Relaxed structures from a DFT study of interstitial H at the 1/2⟨110⟩ edge dislocation in Cu (Fm-3m)

They can include metastable forms and reference structures, such as a clean host or a free molecule. Learned potentials proposed many of the starting structures, and made any amorphous part.

The defect in the dipole's cell (Cu744H), relaxed in PBEsol with the first 494 atoms held:
745
Lattice="39.2928 0 0 0.0652 24.6673 2.1821 0 0 8.7284" pbc="T T T"
Cu 5.089 1.185 0.643
Cu 7.713 1.241 0.63
Cu 12.999 1.242 0.629
Cu 15.63 1.194 0.639
Cu 10.354 1.254 0.627
Cu 18.799 7.198 0.646
Cu 20.872 0.974 0.684
Cu 18.251 1.096 0.66
Cu 4.413 7.314 0.707
Cu 16.393 7.328 0.745
Cu 6.801 7.376 0.841
Cu 14.007 7.36 0.882
Cu 9.194 7.347 0.952
Cu 11.606 7.337 0.968
Cu 11.69 3.262 1.247
Cu 19.637 3.057 1.338
Cu 3.714 3.163 1.313
Cu 6.355 3.248 1.277
Cu 14.358 3.248 1.267
Cu 17.007 3.177 1.303
Cu 9.016 3.266 1.251
Cu 25.071 9.005 1.345
Cu 27.552 8.967 1.328
Cu 30.038 8.955 1.322
Cu 32.524 8.962 1.328
Cu 35.009 8.998 1.342
Cu 22.25 2.94 1.364
Cu 22.6 9.085 1.366
Cu 37.483 9.075 1.36
Cu 0.648 9.191 1.385
Cu 20.147 9.207 1.397
Cu 3.089 9.328 1.43
Cu 17.708 9.346 1.448
Cu 25.18 15.216 1.362
Cu 22.742 15.31 1.433
Cu 5.526 9.432 1.498
Cu 15.269 9.433 1.52
Cu 20.303 15.45 1.482
Cu 2.964 15.559 1.514
Cu 5.437 15.64 1.531
Cu 15.375 15.643 1.532
Cu 17.848 15.568 1.511
Cu 7.921 15.679 1.546
Cu 12.893 15.679 1.548
Cu 10.399 9.442 1.607
Cu 12.832 9.444 1.587
Cu 7.966 9.455 1.571
Cu 10.407 15.689 1.554
Cu 10.356 5.27 1.825
Cu 13.034 5.269 1.841
Cu 4.961 5.233 1.935
Cu 15.742 5.24 1.909
Cu 7.671 5.276 1.856
Cu 21.044 5.02 2.031
Cu 2.3 5.124 2.001
Cu 18.425 5.138 1.986
Cu 23.625 4.925 2.056
Cu 28.811 11.034 2.053
Cu 31.277 11.031 2.054
Cu 33.744 11.046 2.075
Cu 23.883 11.112 2.106
Cu 26.346 11.054 2.075
Cu 36.209 11.102 2.103
Cu 21.429 11.22 2.137
Cu 38.665 11.208 2.132
Cu 1.818 11.341 2.164
Cu 18.982 11.357 2.171
Cu 4.266 11.46 2.203
Cu 6.72 11.522 2.248
Cu 16.533 11.468 2.212
Cu 21.652 17.459 2.234
Cu 22.181 23.559 2.213
Cu 19.561 23.681 2.189
Cu 3.9 23.779 2.171
Cu 16.947 23.789 2.17
Cu 6.506 23.856 2.16
Cu 9.114 23.892 2.158
Cu 11.727 23.894 2.159
Cu 14.338 23.862 2.16
Cu 9.175 11.532 2.286
Cu 11.625 11.528 2.291
Cu 14.078 11.518 2.26
Cu 19.193 17.585 2.266
Cu 4.123 17.67 2.273
Cu 6.636 17.729 2.274
Cu 14.188 17.732 2.275
Cu 16.699 17.677 2.273
Cu 9.154 17.755 2.276
Cu 11.671 17.755 2.277
Cu 3.779 1.138 2.835
Cu 6.399 1.22 2.817
Cu 14.316 1.224 2.814
Cu 16.941 1.15 2.831
Cu 9.031 1.251 2.81
Cu 11.678 1.251 2.809
Cu 24.998 6.94 2.784
Cu 27.512 6.899 2.781
Cu 22.495 7.017 2.787
Cu 37.572 7.008 2.784
Cu 0.765 7.115 2.794
Cu 20.02 7.13 2.805
Cu 3.209 7.248 2.841
Cu 25.143 13.148 2.826
Cu 27.597 13.119 2.782
Cu 22.18 0.915 2.877
Cu 19.562 1.036 2.854
Cu 17.591 7.269 2.869
Cu 22.69 13.235 2.871
Cu 37.408 13.226 2.871
Cu 0.561 13.357 2.907
Cu 20.244 13.369 2.907
Cu 3.01 13.484 2.937
Cu 17.794 13.494 2.938
Cu 5.608 7.36 2.953
Cu 15.2 7.36 2.996
Cu 5.47 13.57 2.965
Cu 7.936 13.607 2.993
Cu 10.403 13.612 3.007
Cu 12.869 13.604 2.997
Cu 15.334 13.572 2.97
Cu 20.692 19.578 3.042
Cu 18.099 19.684 3.009
Cu 5.306 19.753 2.991
Cu 7.864 19.8 2.985
Cu 10.417 19.815 2.985
Cu 12.971 19.803 2.987
Cu 15.529 19.76 2.993
Cu 12.81 7.347 3.118
Cu 7.995 7.365 3.088
Cu 10.399 7.336 3.155
Cu 7.683 3.263 3.444
Cu 10.353 3.264 3.428
Cu 13.026 3.259 3.437
Cu 20.946 2.996 3.534
Cu 2.4 3.104 3.512
Cu 18.324 3.12 3.504
Cu 5.032 3.214 3.477
Cu 15.685 3.222 3.467
Cu 23.833 9.04 3.537
Cu 26.311 8.982 3.518
Cu 28.795 8.958 3.506
Cu 31.281 8.956 3.506
Cu 33.767 8.975 3.517
Cu 36.248 9.031 3.533
Cu 23.549 2.892 3.555
Cu 21.371 9.142 3.562
Cu 38.715 9.129 3.553
Cu 1.87 9.259 3.587
Cu 18.926 9.278 3.602
Cu 4.307 9.389 3.643
Cu 23.96 15.253 3.582
Cu 21.523 15.38 3.643
Cu 14.05 9.445 3.74
Cu 16.489 9.4 3.664
Cu 6.747 9.452 3.719
Cu 1.733 15.503 3.684
Cu 19.077 15.513 3.68
Cu 4.199 15.605 3.705
Cu 16.613 15.611 3.704
Cu 6.678 15.664 3.721
Cu 9.164 15.687 3.733
Cu 11.65 15.686 3.735
Cu 14.135 15.665 3.723
Cu 22.108 21.536 3.732
Cu 19.487 21.659 3.703
Cu 3.956 21.751 3.683
Cu 6.545 21.821 3.673
Cu 14.296 21.827 3.674
Cu 16.885 21.76 3.683
Cu 9.128 21.856 3.671
Cu 11.711 21.858 3.672
Cu 9.183 9.448 3.778
Cu 11.615 9.441 3.786
Cu 9.018 5.274 4.016
Cu 11.693 5.269 4.009
Cu 17.093 5.196 4.133
Cu 6.315 5.265 4.074
Cu 14.385 5.262 4.051
Cu 24.909 4.889 4.246
Cu 22.338 4.968 4.228
Cu 0.993 5.065 4.204
Cu 19.741 5.077 4.194
Cu 3.622 5.183 4.154
Cu 27.579 11.041 4.244
Cu 30.044 11.031 4.232
Cu 32.511 11.035 4.245
Cu 25.114 11.077 4.273
Cu 34.978 11.068 4.271
Cu 37.438 11.149 4.3
Cu 22.654 11.16 4.304
Cu 0.595 11.273 4.329
Cu 20.205 11.288 4.336
Cu 5.203 23.822 4.347
Cu 15.642 23.831 4.346
Cu 7.809 23.879 4.34
Cu 10.42 23.897 4.341
Cu 13.033 23.882 4.341
Cu 3.041 11.406 4.365
Cu 17.758 11.419 4.373
Cu 5.492 11.499 4.407
Cu 15.305 11.501 4.418
Cu 22.862 17.388 4.38
Cu 20.428 17.526 4.438
Cu 20.87 23.62 4.383
Cu 18.253 23.739 4.361
Cu 7.948 11.531 4.452
Cu 10.4 11.53 4.475
Cu 12.851 11.526 4.461
Cu 2.872 17.626 4.455
Cu 17.949 17.636 4.453
Cu 5.379 17.704 4.455
Cu 7.895 17.745 4.457
Cu 12.93 17.747 4.459
Cu 15.445 17.709 4.456
Cu 10.413 17.758 4.459
Cu 20.872 0.974 5.048
Cu 18.251 1.096 5.024
Cu 5.089 1.185 5.007
Cu 7.713 1.241 4.994
Cu 12.999 1.242 4.993
Cu 15.63 1.194 5.003
Cu 10.354 1.254 4.991
Cu 26.254 6.915 4.964
Cu 23.744 6.974 4.967
Cu 21.253 7.069 4.975
Cu 38.819 7.058 4.969
Cu 1.993 7.179 4.992
Cu 18.799 7.198 5.011
Cu 26.37 13.128 4.984
Cu 23.916 13.183 5.031
Cu 4.413 7.314 5.071
Cu 16.393 7.328 5.109
Cu 21.467 13.3 5.072
Cu 38.631 13.289 5.072
Cu 1.784 13.423 5.105
Cu 19.02 13.436 5.105
Cu 4.239 13.533 5.133
Cu 16.565 13.54 5.136
Cu 6.801 7.376 5.206
Cu 14.007 7.36 5.246
Cu 6.703 13.594 5.162
Cu 9.17 13.612 5.185
Cu 11.636 13.61 5.187
Cu 14.101 13.593 5.167
Cu 22.005 19.517 5.248
Cu 19.391 19.634 5.205
Cu 4.023 19.717 5.18
Cu 16.812 19.727 5.182
Cu 6.586 19.781 5.169
Cu 9.141 19.811 5.166
Cu 11.694 19.812 5.167
Cu 14.249 19.785 5.171
Cu 9.194 7.347 5.316
Cu 11.606 7.337 5.332
Cu 6.355 3.248 5.641
Cu 14.358 3.248 5.632
Cu 9.016 3.266 5.615
Cu 11.69 3.262 5.612
Cu 22.25 2.94 5.728
Cu 19.637 3.057 5.702
Cu 3.714 3.163 5.677
Cu 17.007 3.177 5.668
Cu 25.071 9.005 5.709
Cu 27.552 8.967 5.693
Cu 30.038 8.955 5.686
Cu 32.524 8.962 5.692
Cu 35.009 8.998 5.707
Cu 22.6 9.085 5.73
Cu 37.483 9.075 5.724
Cu 25.18 15.216 5.727
Cu 0.648 9.191 5.75
Cu 20.147 9.207 5.761
Cu 3.089 9.328 5.794
Cu 17.708 9.346 5.812
Cu 22.742 15.31 5.798
Cu 20.303 15.45 5.846
Cu 5.526 9.432 5.862
Cu 15.269 9.433 5.884
Cu 7.966 9.455 5.936
Cu 2.964 15.559 5.878
Cu 5.437 15.64 5.896
Cu 15.375 15.643 5.896
Cu 17.848 15.568 5.875
Cu 7.921 15.679 5.91
Cu 10.407 15.689 5.918
Cu 12.893 15.679 5.912
Cu 20.795 21.598 5.898
Cu 18.184 21.713 5.874
Cu 5.251 21.791 5.859
Cu 7.837 21.843 5.854
Cu 13.003 21.847 5.855
Cu 15.589 21.798 5.86
Cu 10.42 21.861 5.854
Cu 10.399 9.442 5.971
Cu 12.832 9.444 5.951
Cu 7.671 5.276 6.22
Cu 10.356 5.27 6.189
Cu 13.034 5.268 6.205
Cu 18.425 5.138 6.35
Cu 4.961 5.233 6.299
Cu 15.742 5.24 6.273
Cu 23.625 4.925 6.421
Cu 21.044 5.02 6.395
Cu 2.3 5.124 6.365
Cu 28.811 11.034 6.417
Cu 31.277 11.031 6.418
Cu 33.744 11.046 6.439
Cu 26.346 11.054 6.439
Cu 23.883 11.112 6.471
Cu 36.209 11.102 6.468
Cu 21.429 11.22 6.501
Cu 38.665 11.208 6.496
Cu 1.818 11.341 6.528
Cu 18.982 11.357 6.535
Cu 3.9 23.779 6.536
Cu 16.947 23.789 6.534
Cu 6.506 23.856 6.524
Cu 9.114 23.892 6.523
Cu 11.727 23.894 6.523
Cu 14.338 23.862 6.525
Cu 4.266 11.46 6.567
Cu 6.72 11.522 6.612
Cu 9.175 11.532 6.65
Cu 14.078 11.518 6.624
Cu 16.533 11.468 6.577
Cu 21.652 17.459 6.599
Cu 19.193 17.585 6.631
Cu 4.123 17.67 6.637
Cu 6.636 17.729 6.638
Cu 14.188 17.732 6.639
Cu 16.699 17.677 6.637
Cu 9.154 17.755 6.641
Cu 11.671 17.755 6.642
Cu 22.181 23.559 6.577
Cu 19.561 23.681 6.553
Cu 11.625 11.528 6.655
Cu 24.998 6.94 7.148
Cu 27.512 6.899 7.145
Cu 37.572 7.008 7.148
Cu 27.597 13.119 7.146
Cu 22.18 0.915 7.241
Cu 19.562 1.036 7.218
Cu 3.779 1.138 7.199
Cu 6.399 1.22 7.181
Cu 14.316 1.224 7.178
Cu 16.941 1.15 7.195
Cu 9.031 1.251 7.173
Cu 11.678 1.251 7.173
Cu 22.495 7.017 7.151
Cu 0.765 7.115 7.157
Cu 20.02 7.13 7.168
Cu 3.209 7.248 7.204
Cu 17.591 7.269 7.233
Cu 25.143 13.148 7.19
Cu 22.69 13.235 7.235
Cu 37.408 13.226 7.235
Cu 5.608 7.36 7.316
Cu 0.561 13.357 7.271
Cu 20.244 13.369 7.271
Cu 3.01 13.484 7.302
Cu 17.794 13.494 7.303
Cu 5.47 13.57 7.33
Cu 15.334 13.572 7.334
Cu 7.864 19.8 7.349
Cu 10.417 19.815 7.349
Cu 15.2 7.36 7.36
Cu 7.936 13.607 7.357
Cu 10.403 13.612 7.371
Cu 12.869 13.604 7.362
Cu 20.692 19.578 7.406
Cu 18.099 19.684 7.374
Cu 5.306 19.753 7.355
Cu 12.971 19.803 7.351
Cu 15.529 19.76 7.357
Cu 10.399 7.336 7.519
Cu 12.809 7.347 7.482
Cu 7.995 7.365 7.452
Cu 5.032 3.214 7.841
Cu 15.685 3.222 7.83
Cu 7.683 3.263 7.808
Cu 10.353 3.264 7.792
Cu 13.026 3.259 7.801
Cu 23.549 2.892 7.919
Cu 20.946 2.996 7.898
Cu 2.4 3.104 7.875
Cu 18.324 3.12 7.868
Cu 23.833 9.04 7.901
Cu 26.311 8.982 7.882
Cu 28.795 8.958 7.869
Cu 31.281 8.956 7.869
Cu 33.767 8.975 7.881
Cu 36.248 9.031 7.896
Cu 21.371 9.142 7.926
Cu 38.715 9.129 7.917
Cu 23.96 15.253 7.947
Cu 1.87 9.259 7.951
Cu 18.926 9.278 7.965
Cu 4.307 9.389 8.007
Cu 16.489 9.4 8.028
Cu 21.523 15.379 8.007
Cu 1.733 15.503 8.049
Cu 19.077 15.513 8.045
Cu 3.956 21.751 8.048
Cu 6.545 21.821 8.037
Cu 14.296 21.827 8.038
Cu 16.885 21.76 8.048
Cu 9.128 21.856 8.036
Cu 11.711 21.858 8.036
Cu 9.183 9.448 8.142
Cu 14.05 9.445 8.104
Cu 6.747 9.452 8.083
Cu 4.199 15.605 8.07
Cu 16.613 15.611 8.069
Cu 6.678 15.664 8.086
Cu 9.164 15.687 8.098
Cu 11.65 15.686 8.099
Cu 14.135 15.665 8.088
Cu 22.108 21.536 8.097
Cu 19.487 21.659 8.067
Cu 11.615 9.441 8.15
Cu 6.315 5.265 8.438
Cu 9.018 5.274 8.38
Cu 11.693 5.269 8.373
Cu 14.385 5.262 8.414
Cu 3.622 5.183 8.518
Cu 17.093 5.196 8.497
Cu 24.909 4.889 8.609
Cu 22.338 4.968 8.592
Cu 0.993 5.065 8.568
Cu 19.741 5.077 8.558
Cu 27.579 11.041 8.608
Cu 30.044 11.031 8.596
Cu 32.511 11.035 8.608
Cu 25.114 11.077 8.637
Cu 34.978 11.068 8.635
Cu 37.438 11.149 8.663
Cu 22.654 11.16 8.668
Cu 0.595 11.273 8.693
Cu 20.205 11.288 8.699
Cu 3.041 11.406 8.729
Cu 17.758 11.419 8.737
Cu 22.862 17.388 8.744
Cu 20.87 23.62 8.748
Cu 18.253 23.739 8.725
Cu 5.203 23.822 8.711
Cu 15.642 23.831 8.711
Cu 7.809 23.879 8.705
Cu 10.42 23.897 8.706
Cu 13.033 23.882 8.706
Cu 5.492 11.499 8.771
Cu 7.948 11.531 8.816
Cu 10.4 11.53 8.839
Cu 12.851 11.526 8.825
Cu 15.305 11.501 8.782
Cu 20.428 17.526 8.803
Cu 2.872 17.626 8.82
Cu 17.949 17.636 8.818
Cu 5.379 17.704 8.82
Cu 7.895 17.745 8.822
Cu 12.93 17.747 8.823
Cu 15.445 17.709 8.821
Cu 10.413 17.758 8.824
Cu 26.254 6.915 9.328
Cu 23.744 6.974 9.331
Cu 21.253 7.069 9.338
Cu 38.819 7.058 9.332
Cu 26.37 13.128 9.349
Cu 1.993 7.179 9.356
Cu 23.916 13.183 9.396
Cu 21.467 13.3 9.436
Cu 38.631 13.289 9.437
Cu 1.784 13.423 9.47
Cu 19.02 13.436 9.47
Cu 4.239 13.533 9.498
Cu 16.565 13.54 9.501
Cu 6.703 13.594 9.527
Cu 9.17 13.612 9.549
Cu 14.101 13.593 9.532
Cu 4.023 19.717 9.545
Cu 16.812 19.727 9.546
Cu 6.586 19.781 9.534
Cu 9.141 19.811 9.531
Cu 11.694 19.812 9.532
Cu 14.249 19.785 9.536
Cu 11.636 13.61 9.552
Cu 22.005 19.517 9.613
Cu 19.391 19.634 9.57
Cu 18.184 21.713 10.239
Cu 5.251 21.791 10.224
Cu 7.837 21.843 10.218
Cu 13.003 21.847 10.22
Cu 15.589 21.798 10.224
Cu 10.42 21.861 10.219
Cu 20.795 21.598 10.263
Cu 26.093 0.789 0.714
Cu 28.699 0.756 0.716
Cu 31.313 0.757 0.711
Cu 33.935 0.79 0.709
Cu 23.486 0.864 0.704
Cu 36.541 0.862 0.705
Cu 39.148 0.965 0.686
Cu 2.471 1.083 0.664
Cu 1.091 3.044 1.344
Cu 27.43 2.802 1.385
Cu 30.015 2.785 1.383
Cu 32.599 2.801 1.381
Cu 35.185 2.849 1.379
Cu 24.845 2.853 1.379
Cu 37.779 2.934 1.367
Cu 34.923 15.202 1.371
Cu 37.361 15.303 1.439
Cu 0.508 15.44 1.486
Cu 28.846 17.304 1.91
Cu 31.258 17.297 1.916
Cu 38.99 5.011 2.038
Cu 26.448 17.281 2.006
Cu 33.654 17.261 2.023
Cu 28.745 4.833 2.071
Cu 31.297 4.832 2.071
Cu 26.188 4.863 2.068
Cu 33.852 4.86 2.069
Cu 36.414 4.919 2.06
Cu 24.062 17.326 2.143
Cu 36.04 17.317 2.159
Cu 38.456 17.452 2.242
Cu 27.426 23.406 2.245
Cu 24.8 23.458 2.234
Cu 35.363 23.459 2.236
Cu 37.97 23.552 2.211
Cu 1.291 23.67 2.19
Cu 1.626 17.575 2.269
Cu 30.056 23.397 2.252
Cu 32.717 23.426 2.282
Cu 30.029 6.886 2.779
Cu 32.547 6.897 2.781
Cu 35.064 6.935 2.783
Cu 30.048 13.113 2.764
Cu 32.5 13.111 2.784
Cu 34.956 13.138 2.828
Cu 30.009 0.748 2.894
Cu 24.79 0.821 2.893
Cu 27.397 0.766 2.898
Cu 32.625 0.763 2.886
Cu 35.235 0.816 2.889
Cu 37.842 0.908 2.878
Cu 1.162 1.024 2.858
Cu 0.154 19.567 3.034
Cu 2.74 19.674 3.007
Cu 36.814 19.45 3.086
Cu 23.331 19.458 3.097
Cu 26.032 19.383 3.177
Cu 28.728 19.373 3.226
Cu 31.409 19.37 3.226
Cu 34.107 19.373 3.172
Cu 39.078 2.986 3.538
Cu 26.4 15.2 3.506
Cu 28.835 15.201 3.455
Cu 31.267 15.197 3.458
Cu 33.702 15.188 3.514
Cu 26.139 2.822 3.565
Cu 28.724 2.788 3.566
Cu 31.308 2.784 3.564
Cu 33.891 2.816 3.562
Cu 36.479 2.886 3.556
Cu 36.142 15.244 3.59
Cu 38.579 15.372 3.648
Cu 38.039 21.529 3.724
Cu 1.359 21.648 3.701
Cu 24.742 21.43 3.767
Cu 27.395 21.386 3.795
Cu 30.068 21.38 3.81
Cu 32.746 21.375 3.811
Cu 35.406 21.422 3.762
Cu 27.644 17.292 4.129
Cu 30.052 17.308 4.08
Cu 32.458 17.283 4.141
Cu 35.132 4.885 4.247
Cu 37.699 4.961 4.233
Cu 27.468 4.844 4.252
Cu 30.022 4.829 4.253
Cu 32.574 4.842 4.252
Cu 25.256 17.288 4.258
Cu 34.845 17.277 4.274
Cu 37.241 17.383 4.391
Cu 0.39 17.516 4.443
Cu 26.111 23.426 4.423
Cu 28.743 23.395 4.431
Cu 31.39 23.392 4.424
Cu 34.043 23.42 4.417
Cu 23.491 23.504 4.407
Cu 36.663 23.498 4.405
Cu 39.277 23.611 4.382
Cu 2.596 23.728 4.363
Cu 2.471 1.083 5.029
Cu 28.771 6.89 4.962
Cu 31.288 6.888 4.962
Cu 33.806 6.912 4.964
Cu 36.319 6.967 4.966
Cu 28.823 13.115 4.95
Cu 31.273 13.111 4.951
Cu 33.728 13.118 4.987
Cu 36.183 13.174 5.033
Cu 31.322 0.749 5.073
Cu 26.094 0.788 5.079
Cu 28.705 0.752 5.077
Cu 33.926 0.782 5.072
Cu 23.485 0.864 5.068
Cu 36.536 0.857 5.066
Cu 39.147 0.964 5.051
Cu 38.142 19.507 5.235
Cu 1.45 19.623 5.2
Cu 24.676 19.411 5.318
Cu 35.476 19.4 5.305
Cu 27.382 19.373 5.388
Cu 30.064 19.37 5.412
Cu 32.753 19.365 5.396
Cu 30.05 15.2 5.631
Cu 27.433 2.8 5.748
Cu 30.017 2.783 5.746
Cu 32.599 2.802 5.745
Cu 35.183 2.848 5.742
Cu 24.845 2.852 5.743
Cu 37.776 2.932 5.73
Cu 1.09 3.044 5.708
Cu 27.618 15.197 5.657
Cu 32.483 15.187 5.661
Cu 34.923 15.204 5.734
Cu 37.361 15.304 5.804
Cu 0.508 15.44 5.851
Cu 23.422 21.478 5.931
Cu 36.73 21.469 5.919
Cu 0.056 21.589 5.894
Cu 2.66 21.703 5.873
Cu 26.065 21.399 5.965
Cu 28.726 21.379 5.981
Cu 31.4 21.376 5.984
Cu 34.089 21.388 5.957
Cu 28.846 17.301 6.274
Cu 31.256 17.295 6.279
Cu 28.745 4.833 6.435
Cu 31.297 4.834 6.435
Cu 26.189 4.862 6.432
Cu 33.852 4.861 6.433
Cu 36.413 4.919 6.424
Cu 38.989 5.01 6.402
Cu 26.449 17.281 6.37
Cu 33.652 17.261 6.384
Cu 24.062 17.326 6.507
Cu 36.038 17.318 6.524
Cu 38.456 17.451 6.606
Cu 1.627 17.575 6.634
Cu 27.427 23.405 6.61
Cu 30.07 23.388 6.604
Cu 32.72 23.401 6.583
Cu 35.35 23.45 6.589
Cu 24.801 23.459 6.599
Cu 37.968 23.551 6.576
Cu 1.29 23.671 6.554
Cu 30.029 6.887 7.143
Cu 32.547 6.897 7.145
Cu 35.064 6.935 7.147
Cu 30.048 13.112 7.128
Cu 32.5 13.11 7.147
Cu 37.84 0.907 7.241
Cu 1.162 1.024 7.222
Cu 34.956 13.137 7.192
Cu 30.012 0.749 7.26
Cu 24.79 0.821 7.257
Cu 27.399 0.765 7.261
Cu 32.625 0.776 7.257
Cu 35.232 0.818 7.255
Cu 36.825 19.446 7.444
Cu 0.156 19.567 7.398
Cu 2.74 19.674 7.371
Cu 26.03 19.383 7.541
Cu 34.127 19.363 7.531
Cu 23.331 19.458 7.461
Cu 28.72 19.367 7.586
Cu 31.396 19.359 7.591
Cu 28.834 15.199 7.819
Cu 31.266 15.192 7.821
Cu 26.14 2.821 7.929
Cu 28.725 2.788 7.929
Cu 31.306 2.793 7.929
Cu 33.893 2.825 7.928
Cu 36.479 2.886 7.92
Cu 39.078 2.985 7.902
Cu 26.399 15.199 7.871
Cu 33.702 15.184 7.877
Cu 36.143 15.243 7.953
Cu 38.579 15.372 8.012
Cu 32.753 21.346 8.105
Cu 24.741 21.43 8.132
Cu 35.425 21.412 8.113
Cu 38.042 21.528 8.089
Cu 1.36 21.649 8.065
Cu 27.394 21.384 8.16
Cu 30.051 21.37 8.161
Cu 30.051 17.303 8.445
Cu 27.643 17.29 8.494
Cu 32.457 17.272 8.502
Cu 27.468 4.844 8.616
Cu 30.02 4.831 8.618
Cu 32.574 4.845 8.617
Cu 35.133 4.888 8.613
Cu 37.699 4.961 8.597
Cu 25.255 17.287 8.622
Cu 34.844 17.269 8.64
Cu 39.275 23.611 8.747
Cu 2.596 23.728 8.727
Cu 37.241 17.383 8.756
Cu 0.389 17.517 8.807
Cu 26.113 23.426 8.788
Cu 28.749 23.393 8.791
Cu 31.373 23.401 8.772
Cu 34.062 23.43 8.766
Cu 23.491 23.504 8.771
Cu 36.658 23.495 8.766
Cu 28.77 6.891 9.326
Cu 31.288 6.889 9.326
Cu 33.806 6.912 9.329
Cu 36.32 6.968 9.33
Cu 28.823 13.115 9.315
Cu 31.273 13.11 9.316
Cu 33.728 13.117 9.351
Cu 36.183 13.173 9.397
Cu 38.138 19.508 9.603
Cu 1.45 19.623 9.565
H 32.729 22.377 9.561
Cu 32.753 19.35 9.75
Cu 24.676 19.411 9.683
Cu 35.474 19.397 9.668
Cu 27.385 19.374 9.754
Cu 30.064 19.368 9.774
Cu 27.618 15.198 10.021
Cu 30.051 15.2 9.996
Cu 32.483 15.186 10.026
Cu 2.659 21.703 10.238
Cu 26.067 21.399 10.33
Cu 34.108 21.373 10.335
Cu 23.423 21.478 10.296
Cu 36.723 21.471 10.288
Cu 0.054 21.589 10.258
Cu 28.732 21.382 10.351
Cu 31.382 21.363 10.363
